Relaxed structures from a DFT study of an N vacancy near the interface of Si3N4 on the polar faces of Al0.25Ga0.75N

They can include metastable forms and reference structures, such as a clean host or a free molecule. Learned potentials proposed many of the starting structures, and made any amorphous part.

A periodic cell (Al20Ga55H21N145Si50, charge +1), relaxed in HSE06:
291
Lattice="11.4786 0 0 -0.4415 11.4701 0 -0.3003 -0.2072 23.7841" pbc="T T T"
H 7.369 10.393 0.066
N 10.229 1.203 0.475
N 0.067 6.634 0.499
N 9.188 4.414 0.681
N 6.091 5.002 0.738
N 7.013 1.941 0.758
N 3.858 2.711 0.823
N 0.77 3.534 0.847
N 10.62 9.693 0.838
N 3.128 5.817 0.93
N 8.342 7.377 0.917
N 5.293 8.055 0.932
N 2.186 8.943 0.884
N 4.44 11.183 0.929
N 1.682 0.438 0.989
N 7.544 10.431 1.055
Ga 8.776 2.508 1.248
Ga 1.859 7.15 1.303
Ga 10.192 7.872 1.331
Al 0.443 1.686 1.38
Ga 5.714 3.176 1.41
Ga 10.985 4.904 1.397
Ga 7.845 5.583 1.435
Al 0.943 10.165 1.41
Al 9.331 10.967 1.359
Ga 3.375 0.923 1.524
Ga 2.598 4.13 1.464
Al 4.777 6.282 1.456
Ga 3.886 9.321 1.488
Ga 6.683 0.295 1.613
Ga 7.028 8.634 1.566
N 8.805 2.525 3.247
N 0.376 1.775 3.287
N 10.983 4.861 3.305
N 10.132 7.853 3.29
N 9.263 10.95 3.264
N 3.522 0.975 3.438
N 5.692 3.323 3.354
N 2.602 4.065 3.403
N 7.841 5.556 3.356
N 4.85 6.339 3.372
N 1.76 7.109 3.371
N 3.957 9.349 3.442
N 0.88 10.112 3.356
N 6.589 0.229 3.488
N 6.987 8.626 3.468
Ga 1.699 0.456 3.943
Ga 9.226 4.303 3.946
Al 3.056 5.849 3.921
Ga 10.591 9.657 3.944
Ga 10.122 1.257 3.959
Ga 7.032 2.049 3.995
Ga 3.926 2.777 4.014
Ga 0.824 3.539 3.969
Al 6.107 5.071 3.975
Ga 0.006 6.625 3.986
Ga 8.367 7.349 3.979
Al 5.245 8.095 4.021
Al 2.17 8.867 3.952
Ga 7.511 10.426 4.026
Ga 4.371 11.146 4.071
N 1.709 0.48 5.913
N 10.11 1.243 5.908
N 7.007 1.981 5.941
N 3.913 2.769 5.947
N 0.79 3.559 5.922
N 9.266 4.31 5.896
N 6.123 5.052 5.859
N 3.017 5.853 5.85
N -0.018 6.571 5.94
N 8.354 7.368 5.914
N 5.215 8.138 5.902
N 2.184 8.867 5.885
N 10.553 9.662 5.896
N 7.448 10.461 5.96
N 4.387 11.147 6.014
Al 6.566 0.224 6.549
Ga 8.784 2.516 6.532
Ga 2.581 4.07 6.525
Al 10.997 4.819 6.518
Ga 7.889 5.569 6.494
Ga 4.788 6.333 6.512
Al 1.736 7.113 6.474
Ga 10.13 7.884 6.534
Ga 6.994 8.646 6.515
Al 3.906 9.373 6.518
Ga 0.855 10.154 6.544
Ga 3.467 0.98 6.575
Ga 0.4 1.753 6.566
Ga 5.681 3.28 6.553
Ga 9.238 10.927 6.56
N 10.993 4.803 8.415
N 7.832 5.567 8.43
N 1.728 7.11 8.37
N 3.927 9.342 8.414
N 6.545 0.227 8.45
N 3.43 1.017 8.54
N 0.423 1.713 8.538
N 8.764 2.514 8.47
N 5.636 3.298 8.505
N 2.614 4.021 8.485
N 4.831 6.329 8.473
N 10.108 7.924 8.477
N 6.953 8.636 8.456
N 0.854 10.206 8.527
N 9.222 10.928 8.508
Ga 9.201 4.327 9.023
Al 6.111 5.05 9.044
Ga -0.035 6.617 9.015
Ga 8.319 7.372 9.015
Al 5.227 8.105 9.02
Ga 10.094 1.247 9.113
Ga 6.983 2.009 9.097
Al 3.9 2.776 9.101
Ga 0.843 3.531 9.122
Ga 3.021 5.832 9.072
Ga 2.158 8.868 9.098
Ga 7.435 10.417 9.082
Ga 4.317 11.144 9.058
Al 1.724 0.467 9.169
Ga 10.568 9.703 9.188
N 9.181 4.327 10.945
N 6.121 5.02 10.934
N -0.032 6.655 10.942
N 8.333 7.397 10.926
N 5.205 8.108 10.909
N 3.896 2.784 11.009
N 2.954 5.857 11.02
N 7.429 10.42 11.045
N 4.261 11.061 11.009
N 1.698 0.472 11.115
N 10.063 1.305 11.058
N 7.025 1.985 11.071
N 0.806 3.511 11.118
N 2.17 8.816 11.068
N 10.555 9.768 11.213
Ga 10.953 4.878 11.505
Ga 4.773 6.295 11.522
Ga 6.469 0.165 11.595
Al 0.345 1.727 11.643
Al 8.775 2.591 11.559
Ga 5.67 3.256 11.62
Ga 7.85 5.636 11.566
Ga 10.085 7.915 11.601
Ga 6.973 8.612 11.56
Al 3.913 9.275 11.591
Ga 3.495 0.988 11.666
Al 1.655 7.082 11.656
Ga 9.123 11.035 11.745
Ga 2.581 4.079 11.754
Ga 0.938 10.122 11.853
H 0.216 1.534 13.221
H 3.91 1.204 13.317
N 6.06 -0.036 13.426
N 8.907 2.961 13.362
N 10.76 5.202 13.43
N 4.982 6.141 13.418
N 8.038 5.783 13.486
N 1.358 7.154 13.529
N 9.953 7.82 13.499
N 6.948 8.313 13.458
N 4.023 8.697 13.549
N 2.902 4.306 13.634
N 5.535 3.182 13.71
N 8.959 0.016 13.814
H -0.054 4.538 13.85
N 1.564 9.832 13.797
Si 9.115 4.578 13.906
H 4.218 9.637 13.926
H 6.5 3.423 13.953
Si 8.351 7.42 13.999
Si 5.455 7.641 14.024
Si -0.25 6.835 14.086
Si 4.501 4.7 14.154
H 0.418 2.665 14.256
Si 2.353 8.334 14.294
Si 5.485 1.337 14.353
H 9.271 11.002 14.354
Si 8.777 1.738 14.527
Si 6.902 11.213 14.517
N 0.524 3.385 14.983
N 7.184 1.419 15.108
Si 2.141 3.912 15.099
Si 0.854 10.597 15.073
N 1.48 0.803 15.343
N 10.628 10.653 15.47
N 9.166 4.32 15.573
N 10.036 1.839 15.736
N 3.349 2.744 15.663
N 5.645 7.694 15.741
N 8.397 7.849 15.717
N 4.598 0.491 15.762
N -0.423 6.754 15.833
N 4.624 4.908 15.879
N 6.554 10.257 15.892
Si 10.576 3.45 15.981
N 2.76 7.985 15.993
Si -0.158 0.804 16.076
Si 2.973 1.184 16.092
H 9.026 5.113 16.182
N 1.914 5.201 16.29
Si 6.982 8.621 16.295
H 6.559 2.209 16.616
Si 4.564 3.402 16.689
Si 9.77 7.553 16.697
Si 4.325 7.914 16.738
N 1.214 9.985 16.699
Si 5.119 10.871 16.782
Si 0.438 5.709 16.979
Si 3.409 5.378 17.066
Si -0.43 10.189 17.093
N 5.91 2.613 17.32
N 11.028 4.171 17.438
Si 2.42 9.103 17.4
N 4.145 9.558 17.353
N 2.545 1.291 17.742
H 6.808 6.047 17.665
N 10.193 8.91 17.691
N -0.206 0.305 17.793
N 9.409 6.41 17.912
N 3.593 3.934 18.038
N 4.063 6.673 17.969
N 6.957 8.806 18.032
H 1.817 0.66 18.052
N 6.463 0.147 18.227
H 8.986 2.094 18.158
N 0.569 6.686 18.397
Si 7.949 5.973 18.596
Si 2.801 2.62 18.746
Si 5.965 1.721 18.771
Si 7.18 10.414 18.772
N 9.644 2.173 18.933
Si 10.059 3.855 18.886
N 2.022 8.745 19.09
Si 10.341 0.641 19.25
N 8.386 4.444 19.197
Si 10.57 6.463 19.225
N 8.822 10.691 19.289
Si 9.978 9.28 19.357
Si 6.499 8.055 19.556
N 4.237 1.937 19.664
Si 4.249 6.19 19.674
Si 1.563 7.215 19.724
N 1.575 3.002 19.903
N 10.979 4.896 19.907
N 5.413 4.837 20.024
N 2.553 5.819 20.088
N 7.498 6.803 20.073
N 9.863 7.766 20.114
N -0.139 10.004 20.065
N 6.545 2.538 20.168
N 4.919 7.777 20.236
N 6.564 9.703 20.236
Si 7.145 4.151 20.313
Si 1.649 10.026 20.275
N 3.69 10.428 20.263
N 2.1 0.339 20.374
Si 1.192 4.627 20.463
Si 3.752 0.515 20.625
Si 4.979 3.253 20.577
Si 4.888 9.446 20.793
H -0.465 10.644 20.789
Si 1.117 1.583 20.927
N 10.954 0.97 20.976
N 0.641 7.291 21.292
Si 8.716 7.324 21.293
H 0.145 8.178 21.273
H 1.786 9.488 21.641
Si 7.337 10.05 21.791
N 7.337 4.346 22.047
N 8.381 0.227 22.066
N 4.494 3.517 22.191
N 0.8 4.799 22.167
N 9.559 5.996 22.175
N 8.213 8.686 22.151
N 4.096 0.88 22.282
Si 9.831 1.251 22.398
N 1.652 2.247 22.432
N 10.108 3.03 22.397
H 5.335 6.061 22.354
N 5.519 10.066 22.355
H 7.61 0.755 22.489
Si -0.145 6.218 22.476
Si 8.965 4.398 22.704
Si 5.726 4.708 22.779
Si 3.375 2.369 22.912
Si 0.373 3.345 22.918
Si 4.477 11.155 23.098
H 10.317 9.482 23.601
H 7.983 7.331 23.695
H 5.011 7.888 23.699

A periodic cell (Al20Ga55H21N145Si50, net moment 1 μB), relaxed in HSE06:
291
Lattice="11.4786 0 0 -0.4415 11.4701 0 -0.3003 -0.2072 23.7841" pbc="T T T"
H 7.295 10.403 0.066
N 10.231 1.21 0.482
N 0.065 6.637 0.499
N 9.197 4.43 0.686
N 6.089 5.018 0.742
N 7.044 1.997 0.804
N 3.866 2.706 0.831
N 0.772 3.535 0.85
N 10.607 9.702 0.844
N 8.334 7.391 0.92
N 5.279 8.06 0.948
N 2.164 8.933 0.946
N 1.684 0.438 1.014
N 3.123 5.814 0.95
N 7.521 10.447 1.046
N 4.428 11.173 0.952
Ga 8.786 2.525 1.268
Ga 1.852 7.143 1.317
Ga 10.185 7.879 1.327
Al 9.306 10.977 1.347
Al 0.444 1.687 1.382
Ga 5.719 3.188 1.414
Ga 10.99 4.909 1.396
Ga 7.844 5.594 1.431
Al 0.93 10.17 1.426
Ga 6.625 0.319 1.537
Ga 3.398 0.906 1.523
Ga 2.607 4.115 1.457
Al 4.774 6.291 1.458
Ga 3.875 9.341 1.509
Ga 7.013 8.653 1.561
N 0.373 1.781 3.294
N 8.817 2.537 3.27
N 10.983 4.867 3.308
N 10.128 7.857 3.292
N 9.254 10.957 3.26
N 3.518 0.979 3.449
N 5.686 3.335 3.366
N 2.6 4.065 3.406
N 7.84 5.563 3.358
N 4.848 6.343 3.38
N 1.755 7.106 3.39
N 0.867 10.118 3.374
N 6.581 0.24 3.456
N 6.981 8.633 3.47
N 3.949 9.349 3.471
Ga 1.698 0.463 3.938
Ga 9.226 4.312 3.949
Al 3.055 5.847 3.919
Al 2.163 8.87 3.949
Ga 10.577 9.664 3.941
Ga 10.121 1.26 3.959
Ga 7.03 2.048 3.971
Ga 3.924 2.779 4.012
Ga 0.823 3.544 3.966
Al 6.106 5.076 3.976
Ga -0.001 6.628 3.989
Ga 8.36 7.358 3.973
Al 5.241 8.099 4.023
Ga 7.493 10.445 4.002
Ga 4.377 11.154 4.061
N 1.706 0.484 5.917
N 10.11 1.245 5.913
N 7.005 1.984 5.934
N 0.787 3.563 5.926
N 9.265 4.317 5.903
N 6.123 5.057 5.864
N 3.016 5.854 5.855
N -0.023 6.574 5.947
N 8.352 7.373 5.914
N 5.214 8.139 5.908
N 2.178 8.869 5.891
N 10.546 9.665 5.898
N 3.911 2.773 5.952
N 7.443 10.468 5.95
N 4.386 11.151 6.015
Al 6.564 0.229 6.541
Ga 8.78 2.519 6.523
Ga 5.681 3.28 6.545
Ga 2.58 4.072 6.522
Al 10.995 4.822 6.519
Ga 7.888 5.576 6.493
Ga 4.786 6.335 6.51
Al 1.734 7.115 6.469
Ga 10.126 7.888 6.532
Ga 6.993 8.654 6.507
Al 3.904 9.378 6.509
Ga 0.85 10.158 6.537
Ga 3.466 0.982 6.568
Ga 0.399 1.756 6.563
Ga 9.23 10.93 6.554
N 6.544 0.23 8.447
N 10.993 4.805 8.418
N 7.831 5.57 8.431
N 1.727 7.111 8.37
N 3.926 9.345 8.41
N 3.429 1.018 8.539
N 0.421 1.715 8.54
N 8.762 2.517 8.467
N 5.636 3.3 8.503
N 2.612 4.022 8.486
N 4.83 6.33 8.475
N 10.107 7.926 8.478
N 6.952 8.639 8.453
N 0.851 10.208 8.526
N 9.219 10.929 8.507
Ga 9.2 4.328 9.019
Al 6.11 5.051 9.041
Ga -0.036 6.62 9.012
Ga 8.317 7.375 9.012
Al 5.225 8.107 9.014
Ga 10.092 1.249 9.108
Ga 6.982 2.011 9.091
Al 3.899 2.776 9.097
Ga 0.843 3.532 9.12
Ga 3.02 5.834 9.07
Ga 2.157 8.87 9.092
Ga 7.433 10.42 9.079
Ga 4.316 11.146 9.052
Al 1.723 0.468 9.166
Ga 10.566 9.706 9.184
N 9.181 4.328 10.942
N 6.121 5.02 10.933
N -0.033 6.656 10.94
N 8.333 7.398 10.924
N 5.205 8.108 10.905
N 3.896 2.784 11.005
N 2.954 5.858 11.019
N 7.428 10.421 11.043
N 4.261 11.061 11.006
N 1.697 0.472 11.112
N 10.062 1.305 11.054
N 7.025 1.986 11.067
N 0.806 3.511 11.118
N 2.17 8.816 11.065
N 10.554 9.768 11.213
Ga 10.953 4.878 11.503
Ga 4.773 6.296 11.52
Ga 6.467 0.167 11.592
Al 0.344 1.726 11.639
Al 8.774 2.591 11.556
Ga 5.668 3.254 11.616
Ga 7.85 5.636 11.565
Ga 10.085 7.915 11.599
Ga 6.973 8.612 11.557
Al 3.914 9.276 11.588
Ga 3.493 0.987 11.669
Al 1.655 7.083 11.653
Ga 9.123 11.036 11.743
Ga 2.582 4.079 11.752
Ga 0.938 10.123 11.852
H 0.215 1.533 13.217
H 3.891 1.195 13.307
N 6.064 -0.029 13.423
N 8.908 2.96 13.358
N 10.761 5.201 13.428
N 4.984 6.139 13.416
N 8.04 5.781 13.484
N 1.358 7.153 13.525
N 9.954 7.818 13.496
N 6.95 8.31 13.453
N 4.025 8.696 13.544
N 2.904 4.305 13.631
N 5.537 3.178 13.707
N 8.964 0.013 13.81
H -0.053 4.537 13.849
N 1.566 9.83 13.794
H 6.502 3.421 13.948
Si 9.116 4.577 13.904
H 4.219 9.634 13.926
Si 8.352 7.42 13.999
Si 5.457 7.64 14.023
Si -0.249 6.833 14.086
Si 4.502 4.698 14.155
H 0.421 2.662 14.254
Si 2.355 8.331 14.293
Si 5.499 1.339 14.363
H 9.277 11.001 14.353
Si 8.784 1.736 14.524
Si 6.906 11.21 14.515
N 0.527 3.385 14.978
N 7.193 1.417 15.108
Si 2.144 3.91 15.098
Si 0.857 10.596 15.071
N 1.485 0.802 15.338
N 10.632 10.653 15.467
N 9.169 4.317 15.571
N 10.043 1.838 15.727
N 3.353 2.741 15.656
N 5.65 7.69 15.738
N 8.399 7.847 15.715
N 4.606 0.492 15.759
N -0.422 6.75 15.83
N 4.625 4.904 15.877
N 6.556 10.253 15.883
Si 10.58 3.448 15.981
N 2.763 7.979 15.985
Si -0.153 0.802 16.078
Si 2.978 1.183 16.09
H 9.026 5.107 16.183
N 1.915 5.199 16.286
Si 6.984 8.62 16.299
H 6.564 2.211 16.628
Si 4.564 3.398 16.692
Si 9.772 7.551 16.698
Si 4.328 7.907 16.736
N 1.219 9.982 16.693
Si 5.127 10.87 16.785
Si 0.439 5.705 16.979
Si 3.409 5.372 17.068
Si -0.425 10.189 17.095
N 5.909 2.61 17.325
N 4.148 9.555 17.335
N 11.031 4.168 17.435
Si 2.425 9.098 17.394
N 2.553 1.295 17.736
H 6.818 6.04 17.663
N 10.196 8.908 17.684
N -0.203 0.307 17.787
N 9.414 6.406 17.91
N 3.59 3.928 18.033
N 4.065 6.667 17.963
N 6.956 8.806 18.031
H 1.857 0.642 18.068
N 6.469 0.146 18.223
H 8.965 2.092 18.19
N 0.572 6.683 18.392
Si 7.954 5.974 18.601
Si 5.961 1.717 18.781
Si 2.812 2.612 18.758
Si 7.18 10.41 18.787
N 9.653 2.171 18.939
Si 10.064 3.852 18.89
N 2.031 8.735 19.075
N 8.392 4.444 19.198
Si 10.575 6.462 19.226
Si 10.35 0.636 19.256
N 8.828 10.69 19.278
Si 9.983 9.281 19.354
Si 6.494 8.058 19.562
N 4.247 1.935 19.667
Si 4.258 6.186 19.677
Si 1.571 7.211 19.72
N 1.582 2.998 19.907
N 10.988 4.894 19.904
N 5.416 4.827 20.021
N -0.124 10.008 20.035
N 2.557 5.814 20.082
N 7.502 6.806 20.07
N 9.869 7.766 20.109
N 6.558 2.535 20.168
N 4.917 7.766 20.23
N 6.566 9.697 20.239
N 3.704 10.429 20.232
Si 7.149 4.149 20.316
Si 1.679 10.03 20.256
N 2.112 0.34 20.355
Si 1.2 4.621 20.467
Si 4.991 3.241 20.592
Si 3.767 0.511 20.655
Si 4.883 9.435 20.834
H -0.443 10.637 20.772
Si 1.128 1.571 20.936
N 10.96 0.964 20.98
N 0.646 7.287 21.287
Si 8.722 7.331 21.295
H 0.161 8.179 21.272
H 1.791 9.479 21.617
Si 7.304 10.042 21.821
N 7.343 4.35 22.048
N 8.379 0.229 22.069
N 4.502 3.512 22.2
N 0.804 4.796 22.168
N 9.566 5.996 22.171
N 8.228 8.688 22.151
N 4.114 0.851 22.296
H 5.337 6.056 22.349
Si 9.822 1.249 22.401
N 1.659 2.237 22.439
N 10.111 3.03 22.399
N 5.539 10.017 22.373
H 7.596 0.749 22.482
Si -0.142 6.215 22.475
Si 8.97 4.399 22.706
Si 5.727 4.706 22.783
Si 3.412 2.316 22.916
Si 0.383 3.336 22.919
Si 4.112 10.79 23.026
H 10.308 9.49 23.607
H 7.976 7.353 23.697
H 4.986 7.921 23.716

A periodic cell (Al20Ga55H21N145Si50, charge -1), relaxed in HSE06:
291
Lattice="11.4786 0 0 -0.4415 11.4701 0 -0.3003 -0.2072 23.7841" pbc="T T T"
H 7.247 10.415 0.092
N 10.228 1.225 0.518
N 0.042 6.644 0.532
N 9.174 4.441 0.692
N 6.082 5.045 0.746
N 7.034 2.01 0.836
N 3.857 2.722 0.883
N 0.749 3.55 0.894
N 8.322 7.407 0.933
N 10.596 9.714 0.862
N 1.678 0.445 1.045
N 3.105 5.82 0.981
N 5.262 8.071 0.952
N 2.147 8.936 0.994
N 4.427 11.167 0.978
N 7.509 10.459 1.065
Ga 8.781 2.533 1.276
Ga 1.831 7.145 1.335
Ga 10.168 7.891 1.341
Al 0.435 1.694 1.405
Ga 5.714 3.212 1.422
Ga 10.96 4.922 1.415
Ga 7.831 5.61 1.435
Al 0.914 10.177 1.448
Al 9.291 10.989 1.355
Ga 3.399 0.904 1.536
Ga 2.589 4.122 1.484
Al 4.763 6.303 1.461
Ga 3.866 9.347 1.529
Ga 6.613 0.329 1.555
Ga 6.997 8.665 1.565
N 0.365 1.785 3.315
N 8.811 2.542 3.285
N 10.967 4.872 3.328
N 10.117 7.863 3.307
N 9.244 10.961 3.272
N 5.681 3.344 3.38
N 2.59 4.068 3.43
N 7.832 5.569 3.365
N 4.84 6.349 3.388
N 1.741 7.105 3.411
N 0.854 10.122 3.395
N 6.574 0.246 3.475
N 3.513 0.98 3.465
N 6.971 8.637 3.478
N 3.942 9.35 3.489
Ga 1.692 0.467 3.945
Al 3.047 5.85 3.924
Ga 10.111 1.263 3.969
Ga 7.024 2.055 3.978
Ga 3.92 2.781 4.018
Ga 0.81 3.549 3.977
Ga 9.212 4.316 3.96
Al 6.099 5.082 3.982
Ga -0.014 6.632 4
Ga 8.349 7.362 3.978
Al 5.234 8.101 4.032
Al 2.153 8.871 3.951
Ga 10.563 9.669 3.952
Ga 7.485 10.449 4.008
Ga 4.372 11.156 4.071
N 1.702 0.482 5.923
N 10.104 1.241 5.923
N 7.002 1.983 5.942
N 0.78 3.561 5.935
N 9.257 4.315 5.913
N 6.121 5.056 5.869
N 3.013 5.851 5.86
N 8.346 7.37 5.92
N 5.213 8.136 5.916
N 2.173 8.866 5.895
N 10.537 9.663 5.907
N 3.909 2.771 5.958
N -0.032 6.571 5.957
N 7.44 10.466 5.957
N 4.385 11.149 6.023
Al 6.563 0.227 6.546
Ga 8.776 2.517 6.531
Ga 5.679 3.279 6.549
Ga 2.575 4.067 6.523
Al 10.987 4.817 6.525
Ga 7.883 5.574 6.501
Ga 4.784 6.33 6.51
Al 1.729 7.111 6.467
Ga 10.118 7.886 6.537
Ga 6.992 8.653 6.511
Al 3.9 9.376 6.508
Ga 0.844 10.153 6.535
Ga 3.464 0.978 6.569
Ga 0.394 1.753 6.566
Ga 9.224 10.927 6.565
N 10.987 4.791 8.42
N 7.83 5.562 8.438
N 1.723 7.097 8.365
N 3.929 9.339 8.406
N 6.55 0.225 8.452
N 3.43 1.008 8.532
N 0.419 1.705 8.537
N 8.765 2.509 8.474
N 5.637 3.293 8.506
N 2.609 4.01 8.485
N 4.832 6.319 8.47
N 10.102 7.918 8.48
N 6.959 8.635 8.454
N 0.848 10.195 8.516
N 9.218 10.919 8.516
Ga 9.197 4.32 9.031
Al 6.11 5.044 9.048
Ga -0.044 6.606 9.002
Ga 8.315 7.365 9.023
Al 5.232 8.098 8.998
Ga 10.094 1.238 9.113
Ga 6.987 2.005 9.095
Al 3.899 2.763 9.094
Ga 0.839 3.518 9.121
Ga 3.023 5.821 9.06
Ga 2.156 8.86 9.074
Ga 7.433 10.413 9.094
Ga 4.319 11.143 9.054
Al 1.723 0.454 9.156
Ga 10.568 9.694 9.191
N 6.124 5.011 10.941
N -0.047 6.632 10.922
N 8.332 7.38 10.933
N 5.222 8.094 10.875
N 3.901 2.768 10.991
N 9.182 4.314 10.954
N 2.96 5.842 11.004
N 2.179 8.795 11.036
N 4.274 11.058 11
N 1.691 0.445 11.075
N 10.068 1.286 11.056
N 7.037 1.986 11.069
N 0.802 3.487 11.117
N 7.429 10.413 11.062
N 10.563 9.747 11.216
Ga 10.955 4.86 11.515
Ga 4.777 6.301 11.515
Al 3.931 9.268 11.538
Ga 6.467 0.173 11.603
Al 0.356 1.691 11.634
Al 8.79 2.575 11.568
Ga 5.666 3.239 11.596
Ga 7.853 5.621 11.591
Al 1.643 7.06 11.604
Ga 10.086 7.896 11.605
Ga 6.974 8.595 11.568
Ga 3.473 0.968 11.697
Ga 2.585 4.057 11.73
Ga 0.96 10.107 11.846
Ga 9.136 11.017 11.754
H 0.256 1.442 13.21
H 3.673 1.138 13.273
N 6.112 0.084 13.449
N 8.981 2.928 13.367
N 10.776 5.185 13.442
N 4.983 6.154 13.407
N 4.081 8.726 13.445
N 8.052 5.748 13.517
N 1.341 7.122 13.459
N 9.951 7.794 13.497
N 6.96 8.287 13.457
N 2.903 4.265 13.604
N 5.562 3.188 13.73
N 9.02 -0.006 13.825
H 4.218 9.665 13.844
N 1.648 9.785 13.753
H 6.52 3.492 13.935
H -0.041 4.512 13.856
Si 9.147 4.548 13.925
Si 8.353 7.404 14.022
Si 4.495 4.691 14.113
Si -0.245 6.823 14.093
Si 5.454 7.66 14.056
H 0.418 2.567 14.248
Si 2.428 8.254 14.156
H 9.327 10.964 14.359
Si 5.669 1.437 14.46
Si 6.959 11.239 14.523
Si 8.887 1.72 14.558
N 0.526 3.313 14.943
Si 2.112 3.892 15.073
Si 1 10.492 15.1
N 7.302 1.453 15.163
N 1.625 0.707 15.399
N 10.758 10.592 15.453
N 9.199 4.244 15.585
N 3.028 7.616 15.656
N 8.395 7.862 15.729
N 4.694 0.626 15.764
N 10.142 1.762 15.76
N 3.31 2.861 15.774
N 4.541 5.036 15.802
N -0.443 6.755 15.838
N 5.641 7.811 15.775
N 6.59 10.303 15.887
Si 10.626 3.392 16.003
Si -0.034 0.725 16.102
Si 3.061 1.264 16.131
H 9.036 5.013 16.22
N 1.806 5.193 16.186
Si 7.001 8.667 16.336
Si 3.229 6.056 16.351
N 1.313 9.657 16.624
H 6.455 2.486 16.727
Si 9.759 7.548 16.712
Si 4.398 3.666 16.829
Si 4.286 8.079 16.773
Si 5.188 10.979 16.771
Si 0.409 5.72 17.011
Si -0.308 10.081 17.065
N 4.078 9.705 17.263
N 5.752 2.776 17.412
N 11.048 4.166 17.442
H 6.809 6.069 17.67
N 10.2 8.901 17.694
N -0.075 0.216 17.8
N 2.63 1.371 17.775
N 3.911 6.693 17.832
N 9.407 6.401 17.926
Si 2.443 9.717 17.931
N 6.948 8.862 18.05
N 6.49 0.229 18.188
H 2.215 0.536 18.188
N 3.488 4.065 18.227
H 8.883 2.05 18.349
N 0.583 6.717 18.426
Si 7.934 5.986 18.623
Si 5.89 1.751 18.801
Si 7.188 10.459 18.798
N 9.718 2.155 18.919
Si 2.785 2.651 18.857
Si 10.042 3.854 18.876
Si 10.418 0.615 19.242
N 8.35 4.412 19.156
Si 3.956 5.51 19.166
Si 10.577 6.492 19.235
N 8.85 10.733 19.233
Si 9.927 9.296 19.342
N 2.109 8.705 19.371
Si 6.429 8.086 19.615
N 4.197 1.963 19.759
Si 1.618 7.158 19.827
Si 1.476 10.292 19.77
N 10.927 4.904 19.91
N 1.49 2.945 19.958
N 5.393 4.715 19.96
N 2.458 5.67 20.091
N 7.495 6.826 20.075
N 9.869 7.791 20.129
N -0.2 10.04 20.093
N 3.948 10.626 20.141
N 6.571 2.464 20.219
N 4.904 7.915 20.245
Si 7.118 4.11 20.285
N 6.668 9.776 20.263
Si 1.105 4.578 20.483
N 2.114 0.314 20.596
Si 3.794 0.521 20.741
Si 5.016 3.182 20.683
Si 4.948 9.51 20.796
H -0.488 10.623 20.877
N 10.955 0.957 21.032
Si 1.104 1.572 21.041
Si 8.697 7.355 21.303
H 0.216 8.207 21.322
N 0.66 7.294 21.369
Si 7.31 10.068 21.852
N 7.325 4.351 22.029
N 8.392 0.249 22.11
N 0.744 4.8 22.192
N 9.539 6.013 22.192
N 8.238 8.705 22.196
N 4.508 3.526 22.261
H 5.33 6.081 22.299
N 4.131 0.883 22.377
Si 9.813 1.258 22.422
N 10.093 3.035 22.429
N 5.575 10.07 22.403
H 7.591 0.778 22.471
N 1.653 2.272 22.513
Si -0.176 6.228 22.506
Si 8.946 4.411 22.702
H 3.105 9.834 22.687
Si 5.72 4.747 22.777
Si 3.412 2.336 22.97
Si 0.356 3.355 22.964
Si 4.159 10.816 23.047
H 10.283 9.493 23.625
H 7.973 7.384 23.709
H 4.973 7.932 23.717
